Relaxed crystal structures

WSi15F64 (P-43m), relaxed in rev-vdW-DF2:
{"group": "P-43m", "cell": {"a": 10.86}, "sites": [["W", "1a", 0, 0, 0], ["Si", "1b", 0.5, 0.5, 0.5], ["Si", "3c", 0, 0.5, 0.5], ["Si", "3d", 0.5, 0, 0], ["Si", "4e", 0.2447, 0.2447, 0.2447], ["Si", "4e", 0.7462, 0.7462, 0.7462], ["F", "4e", 0.1604, 0.1604, 0.1604], ["F", "4e", 0.416, 0.416, 0.416], ["F", "4e", 0.6622, 0.6622, 0.6622], ["F", "4e", 0.8998, 0.8998, 0.8998], ["F", "12i", 0.0836, 0.0836, 0.4156], ["F", "12i", 0.1707, 0.1707, 0.6607], ["F", "12i", 0.3283, 0.3283, 0.1606], ["F", "12i", 0.4163, 0.4163, 0.9158]]}

Si15AsF64 (P-43m), relaxed in rev-vdW-DF2:
{"group": "P-43m", "cell": {"a": 10.904}, "sites": [["Si", "1a", 0, 0, 0], ["Si", "3c", 0, 0.5, 0.5], ["Si", "3d", 0.5, 0, 0], ["Si", "4e", 0.2464, 0.2464, 0.2464], ["Si", "4e", 0.7497, 0.7497, 0.7497], ["As", "1b", 0.5, 0.5, 0.5], ["F", "4e", 0.1628, 0.1628, 0.1628], ["F", "4e", 0.4052, 0.4052, 0.4052], ["F", "4e", 0.6661, 0.6661, 0.6661], ["F", "4e", 0.9164, 0.9164, 0.9164], ["F", "12i", 0.0835, 0.0835, 0.4164], ["F", "12i", 0.1668, 0.1668, 0.666], ["F", "12i", 0.3297, 0.3297, 0.1622], ["F", "12i", 0.4166, 0.4166, 0.9162]]}

PbSi15F64 (P-43m), relaxed in rev-vdW-DF2:
{"group": "P-43m", "cell": {"a": 10.909}, "sites": [["Pb", "1a", 0, 0, 0], ["Si", "1b", 0.5, 0.5, 0.5], ["Si", "3c", 0, 0.5, 0.5], ["Si", "3d", 0.5, 0, 0], ["Si", "4e", 0.2464, 0.2464, 0.2464], ["Si", "4e", 0.7439, 0.7439, 0.7439], ["F", "4e", 0.1626, 0.1626, 0.1626], ["F", "4e", 0.4164, 0.4164, 0.4164], ["F", "4e", 0.6603, 0.6603, 0.6603], ["F", "4e", 0.8937, 0.8937, 0.8937], ["F", "12i", 0.0832, 0.0832, 0.4159], ["F", "12i", 0.1735, 0.1735, 0.6585], ["F", "12i", 0.3297, 0.3297, 0.1625], ["F", "12i", 0.4167, 0.4167, 0.9162]]}

GeSi15F64 (P-43m), relaxed in rev-vdW-DF2:
{"group": "P-43m", "cell": {"a": 10.884}, "sites": [["Ge", "1a", 0, 0, 0], ["Si", "1b", 0.5, 0.5, 0.5], ["Si", "3c", 0, 0.5, 0.5], ["Si", "3d", 0.5, 0, 0], ["Si", "4e", 0.2494, 0.2494, 0.2494], ["Si", "4e", 0.7482, 0.7482, 0.7482], ["F", "4e", 0.1656, 0.1656, 0.1656], ["F", "4e", 0.4163, 0.4163, 0.4163], ["F", "4e", 0.6645, 0.6645, 0.6645], ["F", "4e", 0.9094, 0.9094, 0.9094], ["F", "12i", 0.0836, 0.0836, 0.4162], ["F", "12i", 0.1682, 0.1682, 0.6642], ["F", "12i", 0.333, 0.333, 0.1656], ["F", "12i", 0.4163, 0.4163, 0.9162]]}

GeSi15F64 (P-43m), relaxed in r2SCAN:
{"group": "P-43m", "cell": {"a": 10.729}, "sites": [["Ge", "1a", 0, 0, 0], ["Si", "1b", 0.5, 0.5, 0.5], ["Si", "3c", 0, 0.5, 0.5], ["Si", "3d", 0.5, 0, 0], ["Si", "4e", 0.2492, 0.2492, 0.2492], ["Si", "4e", 0.7484, 0.7484, 0.7484], ["F", "4e", 0.165, 0.165, 0.165], ["F", "4e", 0.4159, 0.4159, 0.4159], ["F", "4e", 0.6642, 0.6642, 0.6642], ["F", "4e", 0.9088, 0.9088, 0.9088], ["F", "12i", 0.0841, 0.0841, 0.4158], ["F", "12i", 0.1677, 0.1677, 0.6639], ["F", "12i", 0.3333, 0.3333, 0.165], ["F", "12i", 0.4159, 0.4159, 0.9158]]}

SnSi15F64 (P-43m), relaxed in rev-vdW-DF2:
{"group": "P-43m", "cell": {"a": 10.879}, "sites": [["Sn", "1a", 0, 0, 0], ["Si", "1b", 0.5, 0.5, 0.5], ["Si", "3c", 0, 0.5, 0.5], ["Si", "3d", 0.5, 0, 0], ["Si", "4e", 0.2466, 0.2466, 0.2466], ["Si", "4e", 0.7457, 0.7457, 0.7457], ["F", "4e", 0.1625, 0.1625, 0.1625], ["F", "4e", 0.4162, 0.4162, 0.4162], ["F", "4e", 0.6619, 0.6619, 0.6619], ["F", "4e", 0.8991, 0.8991, 0.8991], ["F", "12i", 0.0835, 0.0835, 0.4158], ["F", "12i", 0.1713, 0.1713, 0.6604], ["F", "12i", 0.3301, 0.3301, 0.1626], ["F", "12i", 0.4164, 0.4164, 0.916]]}

MoSi15F64 (P-43m), relaxed in rev-vdW-DF2:
{"group": "P-43m", "cell": {"a": 10.87}, "sites": [["Mo", "1a", 0, 0, 0], ["Si", "1b", 0.5, 0.5, 0.5], ["Si", "3c", 0, 0.5, 0.5], ["Si", "3d", 0.5, 0, 0], ["Si", "4e", 0.2454, 0.2454, 0.2454], ["Si", "4e", 0.7463, 0.7463, 0.7463], ["F", "4e", 0.1612, 0.1612, 0.1612], ["F", "4e", 0.4161, 0.4161, 0.4161], ["F", "4e", 0.6624, 0.6624, 0.6624], ["F", "4e", 0.9008, 0.9008, 0.9008], ["F", "12i", 0.0836, 0.0836, 0.4158], ["F", "12i", 0.1706, 0.1706, 0.6611], ["F", "12i", 0.329, 0.329, 0.1614], ["F", "12i", 0.4164, 0.4164, 0.9159]]}

SbSi15F64 (P-43m), relaxed in rev-vdW-DF2:
{"group": "P-43m", "cell": {"a": 10.92}, "sites": [["Sb", "1a", 0, 0, 0], ["Si", "1b", 0.5, 0.5, 0.5], ["Si", "3c", 0, 0.5, 0.5], ["Si", "3d", 0.5, 0, 0], ["Si", "4e", 0.2489, 0.2489, 0.2489], ["Si", "4e", 0.7446, 0.7446, 0.7446], ["F", "4e", 0.1652, 0.1652, 0.1652], ["F", "4e", 0.4165, 0.4165, 0.4165], ["F", "4e", 0.6611, 0.6611, 0.6611], ["F", "4e", 0.897, 0.897, 0.897], ["F", "12i", 0.0832, 0.0832, 0.4161], ["F", "12i", 0.1728, 0.1728, 0.6595], ["F", "12i", 0.3321, 0.3321, 0.1651], ["F", "12i", 0.4167, 0.4167, 0.9164]]}
